Relaxed structures from a DFT study of O2 adsorbed on Ru(10-11)

They can include metastable forms and reference structures, such as a clean host or a free molecule. Learned potentials proposed many of the starting structures, and made any amorphous part.

A slab (O2Ru56), relaxed in rev-vdW-DF2 with the first 28 atoms held:
58
Lattice="9.7555 0 0 -4.8777 9.4871 0 0 0 22.5" pbc="T T F"
Ru 3.493 0 6
Ru 8.371 1.355 6
Ru 3.493 2.711 6
Ru -1.385 4.066 6
Ru 3.493 5.421 6
Ru -1.385 6.777 6
Ru 3.493 8.132 6
Ru 0.866 0 6.343
Ru 5.743 1.355 6.343
Ru 0.866 2.711 6.343
Ru 5.744 4.066 6.343
Ru 0.866 5.421 6.343
Ru 5.744 6.777 6.343
Ru 0.866 8.132 6.343
Ru 7.241 0 8.058
Ru 2.363 1.355 8.058
Ru 7.241 2.711 8.058
Ru 2.363 4.066 8.058
Ru -2.515 5.421 8.058
Ru 2.363 6.777 8.058
Ru -2.515 8.132 8.058
Ru 4.614 0 8.401
Ru -0.264 1.355 8.401
Ru 4.614 2.711 8.401
Ru -0.264 4.066 8.401
Ru 4.614 5.421 8.401
Ru -0.264 6.777 8.401
Ru 4.614 8.132 8.401
Ru 1.217 0.003 10.138
Ru 1.227 2.72 10.149
Ru 6.111 4.079 10.123
Ru 6.099 6.785 10.12
Ru 1.218 8.13 10.149
Ru 6.094 1.366 10.159
Ru 1.232 5.434 10.154
Ru 8.35 0.008 10.483
Ru 3.476 1.363 10.489
Ru 8.341 2.716 10.481
Ru 3.476 4.07 10.488
Ru -1.432 5.443 10.5
Ru 3.512 6.777 10.491
Ru -1.411 8.138 10.495
Ru 5.015 0.003 12.139
Ru 0.127 1.365 12.138
Ru 0.129 4.074 12.13
Ru 0.155 6.779 12.143
Ru 5.055 8.123 12.131
Ru 4.998 2.695 12.2
Ru 5.061 5.455 12.18
Ru 2.332 0.05 12.417
Ru 7.257 1.298 12.421
Ru 2.327 2.714 12.416
Ru 2.347 5.43 12.418
Ru 2.354 8.125 12.419
Ru 7.294 4.032 12.458
Ru -2.459 6.868 12.748
O 5.635 4.053 13.544
O -2.16 6.718 14.413

A slab (O2Ru56), relaxed in rev-vdW-DF2 with the first 28 atoms held:
58
Lattice="9.7555 0 0 -4.8777 9.4871 0 0 0 22.5" pbc="T T F"
Ru 3.493 0 6
Ru 8.371 1.355 6
Ru 3.493 2.711 6
Ru -1.385 4.066 6
Ru 3.493 5.421 6
Ru -1.385 6.777 6
Ru 3.493 8.132 6
Ru 0.866 0 6.343
Ru 5.743 1.355 6.343
Ru 0.866 2.711 6.343
Ru 5.744 4.066 6.343
Ru 0.866 5.421 6.343
Ru 5.744 6.777 6.343
Ru 0.866 8.132 6.343
Ru 7.241 0 8.058
Ru 2.363 1.355 8.058
Ru 7.241 2.711 8.058
Ru 2.363 4.066 8.058
Ru -2.515 5.421 8.058
Ru 2.363 6.777 8.058
Ru -2.515 8.132 8.058
Ru 4.614 0 8.401
Ru -0.264 1.355 8.401
Ru 4.614 2.711 8.401
Ru -0.264 4.066 8.401
Ru 4.614 5.421 8.401
Ru -0.264 6.777 8.401
Ru 4.614 8.132 8.401
Ru 1.211 0.014 10.154
Ru 6.104 1.363 10.151
Ru 1.239 2.707 10.157
Ru 6.119 4.077 10.16
Ru 1.223 5.426 10.154
Ru 6.083 6.778 10.154
Ru 1.209 8.137 10.156
Ru 8.356 2.706 10.437
Ru 3.48 4.078 10.437
Ru 8.338 0.002 10.489
Ru 3.475 1.351 10.481
Ru -1.404 5.437 10.48
Ru 3.462 6.785 10.489
Ru -1.418 8.138 10.493
Ru 5.018 0.007 12.146
Ru 0.136 6.781 12.147
Ru 4.999 8.139 12.142
Ru 0.132 1.385 12.183
Ru 4.988 2.738 12.164
Ru 0.116 4.055 12.16
Ru 5.006 5.406 12.182
Ru 2.325 0.006 12.423
Ru -2.557 6.778 12.421
Ru 2.328 8.132 12.422
Ru 7.23 1.343 12.46
Ru 2.408 2.676 12.471
Ru 7.294 4.115 12.472
Ru 2.352 5.442 12.462
O -1.213 2.718 13.34
O 3.681 4.046 13.341

A slab (O2Ru56), relaxed in rev-vdW-DF2 with the first 28 atoms held:
58
Lattice="9.7555 0 0 -4.8777 9.4871 0 0 0 22.5" pbc="T T F"
Ru 3.493 0 6
Ru 8.371 1.355 6
Ru 3.493 2.711 6
Ru -1.385 4.066 6
Ru 3.493 5.421 6
Ru -1.385 6.777 6
Ru 3.493 8.132 6
Ru 0.866 0 6.343
Ru 5.743 1.355 6.343
Ru 0.866 2.711 6.343
Ru 5.744 4.066 6.343
Ru 0.866 5.421 6.343
Ru 5.744 6.777 6.343
Ru 0.866 8.132 6.343
Ru 7.241 0 8.058
Ru 2.363 1.355 8.058
Ru 7.241 2.711 8.058
Ru 2.363 4.066 8.058
Ru -2.515 5.421 8.058
Ru 2.363 6.777 8.058
Ru -2.515 8.132 8.058
Ru 4.614 0 8.401
Ru -0.264 1.355 8.401
Ru 4.614 2.711 8.401
Ru -0.264 4.066 8.401
Ru 4.614 5.421 8.401
Ru -0.264 6.777 8.401
Ru 4.614 8.132 8.401
Ru 6.105 1.361 10.149
Ru 1.229 2.721 10.149
Ru 1.231 5.427 10.128
Ru 1.234 8.142 10.131
Ru 1.229 0.001 10.158
Ru 6.106 4.083 10.158
Ru 6.112 6.784 10.153
Ru 8.349 0 10.492
Ru 3.478 1.362 10.483
Ru 8.355 2.716 10.484
Ru 3.471 4.078 10.491
Ru -1.385 5.422 10.48
Ru 3.468 6.781 10.491
Ru -1.386 8.144 10.478
Ru 5.043 0.003 12.137
Ru 0.132 1.353 12.139
Ru 5.012 2.724 12.139
Ru 0.164 4.071 12.138
Ru 5.04 5.427 12.14
Ru 0.146 6.782 12.122
Ru 5.043 8.136 12.14
Ru 2.364 0.018 12.424
Ru 7.226 1.384 12.425
Ru 2.35 2.696 12.426
Ru 7.242 4.065 12.424
Ru -2.504 6.783 12.42
Ru 2.362 5.415 12.566
Ru 2.366 8.156 12.571
O 2.835 6.075 14.311
O 2.848 7.49 14.311

A slab (O2Ru56), relaxed in rev-vdW-DF2 with the first 28 atoms held:
58
Lattice="9.7555 0 0 -4.8777 9.4871 0 0 0 22.5" pbc="T T F"
Ru 3.493 0 6
Ru 8.371 1.355 6
Ru 3.493 2.711 6
Ru -1.385 4.066 6
Ru 3.493 5.421 6
Ru -1.385 6.777 6
Ru 3.493 8.132 6
Ru 0.866 0 6.343
Ru 5.743 1.355 6.343
Ru 0.866 2.711 6.343
Ru 5.744 4.066 6.343
Ru 0.866 5.421 6.343
Ru 5.744 6.777 6.343
Ru 0.866 8.132 6.343
Ru 7.241 0 8.058
Ru 2.363 1.355 8.058
Ru 7.241 2.711 8.058
Ru 2.363 4.066 8.058
Ru -2.515 5.421 8.058
Ru 2.363 6.777 8.058
Ru -2.515 8.132 8.058
Ru 4.614 0 8.401
Ru -0.264 1.355 8.401
Ru 4.614 2.711 8.401
Ru -0.264 4.066 8.401
Ru 4.614 5.421 8.401
Ru -0.264 6.777 8.401
Ru 4.614 8.132 8.401
Ru 1.225 0.008 10.149
Ru 6.103 1.366 10.145
Ru 6.091 4.078 10.149
Ru 6.09 6.779 10.149
Ru 1.239 2.704 10.152
Ru 1.239 5.429 10.161
Ru 1.236 8.153 10.152
Ru 8.356 0.02 10.464
Ru 3.485 1.345 10.462
Ru -1.391 2.722 10.492
Ru 3.476 4.055 10.46
Ru -1.369 5.427 10.492
Ru 3.474 6.797 10.462
Ru -1.393 8.131 10.491
Ru 4.995 0.052 12.133
Ru 0.117 1.319 12.13
Ru 4.995 2.716 12.132
Ru 4.967 5.429 12.137
Ru 5.003 8.142 12.131
Ru 0.118 4.043 12.181
Ru 0.115 6.818 12.183
Ru 2.346 0.01 12.424
Ru 7.221 1.366 12.419
Ru 7.209 4.085 12.405
Ru -2.548 6.774 12.407
Ru 2.353 2.739 12.48
Ru 2.36 8.112 12.472
Ru 2.314 5.431 12.583
O 1.421 3.974 13.714
O 1.414 6.893 13.714

A slab (O2Ru56), relaxed in rev-vdW-DF2 with the first 28 atoms held:
58
Lattice="9.7555 0 0 -4.8777 9.4871 0 0 0 22.5" pbc="T T F"
Ru 3.493 0 6
Ru 8.371 1.355 6
Ru 3.493 2.711 6
Ru -1.385 4.066 6
Ru 3.493 5.421 6
Ru -1.385 6.777 6
Ru 3.493 8.132 6
Ru 0.866 0 6.343
Ru 5.743 1.355 6.343
Ru 0.866 2.711 6.343
Ru 5.744 4.066 6.343
Ru 0.866 5.421 6.343
Ru 5.744 6.777 6.343
Ru 0.866 8.132 6.343
Ru 7.241 0 8.058
Ru 2.363 1.355 8.058
Ru 7.241 2.711 8.058
Ru 2.363 4.066 8.058
Ru -2.515 5.421 8.058
Ru 2.363 6.777 8.058
Ru -2.515 8.132 8.058
Ru 4.614 0 8.401
Ru -0.264 1.355 8.401
Ru 4.614 2.711 8.401
Ru -0.264 4.066 8.401
Ru 4.614 5.421 8.401
Ru -0.264 6.777 8.401
Ru 4.614 8.132 8.401
Ru 1.232 0.012 10.123
Ru 1.222 2.719 10.12
Ru 6.096 4.064 10.149
Ru 1.218 5.424 10.138
Ru 1.227 8.141 10.149
Ru 6.11 1.368 10.154
Ru 6.095 6.788 10.159
Ru 8.354 0.004 10.488
Ru 3.445 1.377 10.5
Ru -1.366 2.711 10.491
Ru 3.467 4.072 10.494
Ru -1.405 5.429 10.483
Ru 3.476 6.784 10.489
Ru -1.415 8.138 10.481
Ru 5.007 0.007 12.13
Ru 5.031 2.714 12.143
Ru 0.177 4.056 12.131
Ru 5.015 5.424 12.139
Ru 0.127 6.786 12.138
Ru 0.183 1.389 12.18
Ru 4.999 8.115 12.201
Ru 7.224 1.364 12.418
Ru 7.231 4.059 12.418
Ru 2.332 5.47 12.418
Ru -2.498 6.719 12.421
Ru 2.327 8.135 12.416
Ru -2.462 9.454 12.458
Ru 2.418 2.803 12.748
O -4.121 9.475 13.543
O 2.713 2.646 14.414
